Relaxed structures: P21/m ZrS3(001) on Pnma Sr3GeO(100)

4 cells of ZrS3(001) on 1 of Sr3GeO(100), with [010] along [001]; the film is strained by −2.0% and −2.1% in the plane and +1.6% along its normal. The learned potential PET-MAD placed the film on the substrate, for up to three pairs of terminations. DFT then relaxed up to 6 Å on each side of the interface, with the rest of the substrate held and the rest of the film rigid, and the same atoms of each slab alone.

The interface (14 Ge, 14 O, 72 S, 42 Sr and 24 Zr atoms), relaxed in r2SCAN+rVV10:
166
Lattice="7.1282 0 0 0 10.0686 0 0 0 64" pbc="T T F"
Sr 1.279 0.061 6.918
Sr 1.278 4.978 6.916
Sr 3.939 2.519 7.993
O 3.374 0.057 8.214
O 3.373 4.974 8.211
Sr 3.493 7.553 8.246
Ge 0.22 7.553 8.336
Ge 0.11 2.516 8.443
Sr 5.58 5.208 9.667
Sr 5.577 9.895 9.668
Sr 2.047 0.258 10.28
Sr 2.046 4.777 10.278
Ge 3.642 7.553 11.63
Sr 0.336 7.552 11.742
O 7.118 0.014 11.768
Sr 6.74 2.518 11.76
O 7.119 5.019 11.767
Ge 3.582 2.519 11.943
Sr 5.174 5.329 13.364
Sr 5.174 9.774 13.364
Sr 1.61 0.295 13.706
Sr 1.61 4.74 13.706
Ge 7.101 7.551 15.197
O 3.564 0 15.315
Sr 3.969 2.517 15.27
O 3.564 5.034 15.315
Ge 0.027 2.517 15.432
Sr 3.159 7.551 15.36
Sr 5.518 5.329 16.923
Sr 5.518 9.774 16.923
Sr 1.954 0.295 17.265
Sr 1.954 4.74 17.265
Sr 6.723 2.517 18.828
Ge 3.591 7.551 18.756
O 0 0 18.873
O 0 5.034 18.873
Sr 0.405 7.551 18.918
Ge 3.537 2.517 18.99
Sr 5.174 5.329 20.481
Sr 5.174 9.774 20.481
Sr 1.61 0.295 20.823
Sr 1.61 4.74 20.823
Ge 7.101 7.551 22.314
O 3.564 0 22.431
Sr 3.969 2.517 22.386
O 3.564 5.034 22.431
Ge 0.027 2.517 22.548
Sr 3.159 7.551 22.476
Sr 5.518 5.329 24.039
Sr 5.518 9.774 24.039
Sr 1.954 0.295 24.381
Sr 1.954 4.74 24.381
Ge 3.525 7.551 25.697
O 0.006 0 25.873
Sr 6.775 2.517 25.907
O 0.007 5.035 25.872
Sr 0.242 7.552 25.953
Ge 3.562 2.517 26.105
Sr 4.746 5.249 27.68
Sr 4.747 9.853 27.678
Sr 1.316 0.117 28.103
Sr 1.314 4.921 28.097
Ge 6.124 2.519 28.984
Ge 6.606 7.552 29.037
O 3.235 5.09 29.545
O 3.239 10.002 29.545
Sr 3.003 2.532 30.389
Sr 2.643 7.553 30.489
Sr 5.616 5.112 30.996
Sr 5.603 9.996 30.993
S 0.446 1.284 32.831
S 0.448 3.748 32.828
S 3.942 1.257 32.944
S 3.942 3.797 32.948
S 0.451 6.315 32.876
S 0.451 8.804 32.878
S 3.927 6.308 32.962
S 3.926 8.793 32.96
Zr 5.762 2.521 34.332
Zr 2.188 2.521 34.385
Zr 2.179 7.555 34.423
Zr 5.765 7.555 34.356
S 2.185 0.006 35.394
S 5.764 0.005 35.367
S 2.184 5.035 35.394
S 5.766 5.037 35.367
S 0.399 2.521 36.275
S 3.986 2.521 36.278
S 0.392 7.556 36.301
S 3.987 7.555 36.296
Zr 0.41 0.004 37.253
Zr 3.974 0.004 37.253
Zr 0.41 5.038 37.253
Zr 3.974 5.038 37.253
S 2.187 1.04 38.843
S 5.751 1.04 38.843
S 2.198 4.009 38.847
S 5.762 4.009 38.847
S 2.187 6.074 38.843
S 5.751 6.074 38.843
S 2.198 9.043 38.847
S 5.762 9.043 38.847
S 0.412 2.632 41.923
S 3.976 2.632 41.923
S 0.408 4.697 41.936
S 3.973 4.697 41.936
S 0.412 7.666 41.923
S 3.976 7.666 41.923
S 0.408 9.731 41.936
S 3.973 9.731 41.936
Zr 2.192 3.661 43.522
Zr 5.756 3.661 43.522
Zr 2.192 8.695 43.522
Zr 5.756 8.695 43.522
S 2.192 1.145 44.444
S 5.756 1.145 44.444
S 2.192 6.179 44.444
S 5.756 6.179 44.444
S 0.41 3.661 45.416
S 3.974 3.661 45.416
S 0.41 8.695 45.416
S 3.974 8.695 45.416
Zr 0.41 1.145 46.338
Zr 3.974 1.145 46.338
Zr 0.41 6.179 46.338
Zr 3.974 6.179 46.338
S 2.198 0.116 47.932
S 5.762 0.116 47.932
S 2.187 2.181 47.928
S 5.751 2.181 47.928
S 2.198 5.15 47.932
S 5.762 5.15 47.932
S 2.187 7.215 47.928
S 5.751 7.215 47.928
S 0.408 0.803 51.021
S 3.973 0.803 51.021
S 0.412 3.773 51.008
S 3.976 3.773 51.008
S 0.408 5.837 51.021
S 3.973 5.837 51.021
S 0.412 8.807 51.008
S 3.976 8.807 51.008
Zr 2.192 4.802 52.607
Zr 5.756 4.802 52.607
Zr 2.192 9.836 52.607
Zr 5.756 9.836 52.607
S 2.192 2.284 53.536
S 5.756 2.284 53.536
S 2.192 7.318 53.536
S 5.756 7.318 53.536
S 0.41 4.804 54.492
S 3.974 4.804 54.492
S 0.41 9.838 54.492
S 3.974 9.838 54.492
Zr 0.409 2.287 55.425
Zr 3.973 2.287 55.425
Zr 0.409 7.321 55.425
Zr 3.973 7.321 55.425
S 2.195 1.256 57.023
S 5.759 1.256 57.023
S 2.187 3.32 57.017
S 5.751 3.32 57.017
S 2.195 6.29 57.023
S 5.759 6.29 57.023
S 2.187 8.354 57.017
S 5.751 8.354 57.017

The strained slab of P21/m ZrS3(001) alone (72 S and 24 Zr atoms), relaxed in r2SCAN+rVV10:
96
Lattice="7.1282 0 0 0 10.0686 0 0 0 38.4" pbc="T T F"
S 0.428 1.488 7.112
S 3.992 1.488 7.112
S 0.426 3.559 7.116
S 3.99 3.559 7.116
S 0.428 6.522 7.112
S 3.992 6.522 7.112
S 0.426 8.594 7.116
S 3.99 8.594 7.116
Zr 2.209 2.522 8.703
Zr 5.773 2.522 8.703
Zr 2.209 7.556 8.703
Zr 5.773 7.556 8.703
S 2.21 0.005 9.63
S 5.774 0.005 9.63
S 2.21 5.04 9.63
S 5.774 5.04 9.63
S 0.428 2.522 10.598
S 3.992 2.522 10.598
S 0.428 7.557 10.598
S 3.992 7.557 10.598
Zr 0.428 0.005 11.523
Zr 3.992 0.005 11.523
Zr 0.428 5.04 11.523
Zr 3.992 5.04 11.523
S 2.205 1.041 13.113
S 5.769 1.041 13.113
S 2.216 4.01 13.117
S 5.78 4.01 13.117
S 2.205 6.075 13.113
S 5.769 6.075 13.113
S 2.216 9.045 13.117
S 5.78 9.045 13.117
S 0.43 2.633 16.193
S 3.994 2.633 16.193
S 0.426 4.698 16.206
S 3.99 4.698 16.206
S 0.43 7.668 16.193
S 3.994 7.668 16.193
S 0.426 9.732 16.206
S 3.99 9.732 16.206
Zr 2.21 3.663 17.792
Zr 5.774 3.663 17.792
Zr 2.21 8.697 17.792
Zr 5.774 8.697 17.792
S 2.21 1.146 18.714
S 5.774 1.146 18.714
S 2.21 6.181 18.714
S 5.774 6.181 18.714
S 0.428 3.663 19.686
S 3.992 3.663 19.686
S 0.428 8.697 19.686
S 3.992 8.697 19.686
Zr 0.428 1.146 20.608
Zr 3.992 1.146 20.608
Zr 0.428 6.181 20.608
Zr 3.992 6.181 20.608
S 2.216 0.117 22.202
S 5.78 0.117 22.202
S 2.205 2.182 22.198
S 5.769 2.182 22.198
S 2.216 5.151 22.202
S 5.78 5.151 22.202
S 2.205 7.216 22.198
S 5.769 7.216 22.198
S 0.426 0.805 25.291
S 3.99 0.805 25.291
S 0.43 3.774 25.278
S 3.994 3.774 25.278
S 0.426 5.839 25.291
S 3.99 5.839 25.291
S 0.43 8.809 25.278
S 3.994 8.809 25.278
Zr 2.21 4.804 26.877
Zr 5.774 4.804 26.877
Zr 2.21 9.838 26.877
Zr 5.774 9.838 26.877
S 2.21 2.285 27.806
S 5.774 2.285 27.806
S 2.21 7.319 27.806
S 5.774 7.319 27.806
S 0.428 4.805 28.762
S 3.992 4.805 28.762
S 0.428 9.839 28.762
S 3.992 9.839 28.762
Zr 0.427 2.288 29.695
Zr 3.991 2.288 29.695
Zr 0.427 7.323 29.695
Zr 3.991 7.323 29.695
S 2.212 1.258 31.294
S 5.777 1.258 31.294
S 2.205 3.321 31.287
S 5.769 3.321 31.287
S 2.212 6.292 31.294
S 5.777 6.292 31.294
S 2.205 8.356 31.287
S 5.769 8.356 31.287

The interface (14 Ge, 14 O, 72 S, 42 Sr and 24 Zr atoms), relaxed in r2SCAN+rVV10:
166
Lattice="7.1282 0 0 0 10.0686 0 0 0 64" pbc="T T F"
Sr 1.11 0.029 6.84
Sr 6.179 5.039 6.783
Sr 3.781 2.507 8.001
O 4.014 5.009 8.016
Sr 3.358 7.479 7.979
O 3.233 10.053 8.089
Ge 0.01 2.479 8.333
Ge 0.103 7.492 8.305
Sr 5.468 9.826 9.599
Sr 1.79 4.812 9.846
Sr 5.325 5.294 10.013
Sr 1.973 0.207 10.176
Sr 6.764 2.494 11.65
Ge 3.589 7.576 11.585
O 0.009 5.019 11.713
Sr 0.384 7.553 11.716
O 7.096 10.065 11.705
Ge 3.527 2.583 11.771
Sr 5.174 5.329 13.293
Sr 5.174 9.774 13.293
Sr 1.61 0.295 13.635
Sr 1.61 4.74 13.635
Ge 7.101 7.551 15.126
O 3.564 0 15.243
Sr 3.969 2.517 15.198
O 3.564 5.034 15.243
Sr 3.159 7.551 15.288
Ge 0.027 2.517 15.36
Sr 5.518 5.329 16.851
Sr 5.518 9.774 16.851
Sr 1.954 0.295 17.193
Sr 1.954 4.74 17.193
Ge 3.591 7.551 18.684
O 0 0 18.801
Sr 6.723 2.517 18.756
O 0 5.034 18.801
Sr 0.405 7.551 18.846
Ge 3.537 2.517 18.919
Sr 5.174 5.329 20.41
Sr 5.174 9.774 20.41
Sr 1.61 0.295 20.751
Sr 1.61 4.74 20.751
Ge 7.101 7.551 22.242
Sr 3.969 2.517 22.315
O 3.564 0 22.36
O 3.564 5.034 22.36
Sr 3.159 7.551 22.405
Ge 0.027 2.517 22.477
Sr 5.518 5.329 23.968
Sr 5.518 9.774 23.968
Sr 1.954 0.295 24.31
Sr 1.954 4.74 24.31
Ge 3.619 7.519 25.725
O 0.03 5.04 25.827
O 0.036 10.063 25.839
Ge 3.6 2.511 25.9
Sr 6.828 2.521 25.87
Sr 0.302 7.563 25.899
Sr 5.214 9.903 27.544
Sr 1.781 4.863 27.679
Sr 5.248 5.205 27.879
Sr 1.763 0.173 28.071
Ge 6.924 2.546 29.102
Ge 0.09 7.544 29.097
O 3.306 5.019 29.475
O 3.782 10.018 29.452
Sr 3.787 2.619 30.13
Sr 3.374 7.57 30.124
Sr 5.741 9.978 31.016
Sr 1.303 4.958 31.072
S 3.564 1.217 32.954
S 3.468 3.722 32.975
S 3.465 6.258 32.965
S 3.561 8.762 32.967
S 0.009 1.219 33.111
S 7.005 3.661 33.11
S 7.013 6.285 33.109
S 0.018 8.726 33.12
Zr 1.738 2.455 34.517
Zr 5.285 2.451 34.526
Zr 1.74 7.495 34.525
Zr 5.287 7.499 34.521
S 1.732 4.974 35.524
S 5.278 4.975 35.525
S 1.752 10.01 35.525
S 5.293 10.009 35.526
S 3.51 2.458 36.433
S 7.079 2.455 36.436
S 3.515 7.492 36.434
S 7.077 7.492 36.438
Zr 3.513 4.975 37.399
Zr 7.077 4.975 37.399
Zr 3.513 10.009 37.399
Zr 7.077 10.009 37.399
S 1.727 0.976 38.989
S 5.291 0.976 38.989
S 1.737 3.946 38.993
S 5.301 3.946 38.993
S 1.727 6.011 38.989
S 5.291 6.011 38.989
S 1.737 8.98 38.993
S 5.301 8.98 38.993
S 3.516 2.568 42.069
S 7.08 2.568 42.069
S 3.512 4.633 42.082
S 7.076 4.633 42.082
S 3.516 7.603 42.069
S 7.08 7.603 42.069
S 3.512 9.667 42.082
S 7.076 9.667 42.082
Zr 1.732 3.598 43.667
Zr 5.296 3.598 43.667
Zr 1.732 8.632 43.667
Zr 5.296 8.632 43.667
S 1.731 1.081 44.59
S 5.296 1.081 44.59
S 1.731 6.116 44.59
S 5.296 6.116 44.59
S 3.514 3.598 45.562
S 7.078 3.598 45.562
S 3.514 8.632 45.562
S 7.078 8.632 45.562
Zr 3.513 1.081 46.484
Zr 7.077 1.081 46.484
Zr 3.513 6.116 46.484
Zr 7.077 6.116 46.484
S 1.737 0.052 48.078
S 5.301 0.052 48.078
S 1.727 2.117 48.074
S 5.291 2.117 48.074
S 1.737 5.087 48.078
S 5.301 5.087 48.078
S 1.727 7.152 48.074
S 5.291 7.152 48.074
S 3.512 0.74 51.167
S 7.076 0.74 51.167
S 3.516 3.709 51.154
S 7.08 3.709 51.154
S 3.512 5.774 51.167
S 7.076 5.774 51.167
S 3.516 8.744 51.154
S 7.08 8.744 51.154
Zr 1.732 4.739 52.752
Zr 5.296 4.739 52.752
Zr 1.732 9.773 52.752
Zr 5.296 9.773 52.752
S 1.731 2.22 53.682
S 5.295 2.22 53.682
S 1.731 7.255 53.682
S 5.295 7.255 53.682
S 3.513 4.74 54.637
S 7.077 4.74 54.637
S 3.513 9.775 54.637
S 7.077 9.775 54.637
Zr 3.512 2.224 55.571
Zr 7.076 2.224 55.571
Zr 3.512 7.258 55.571
Zr 7.076 7.258 55.571
S 1.734 1.193 57.169
S 5.298 1.193 57.169
S 1.726 3.257 57.163
S 5.29 3.257 57.163
S 1.734 6.227 57.169
S 5.298 6.227 57.169
S 1.726 8.291 57.163
S 5.29 8.291 57.163
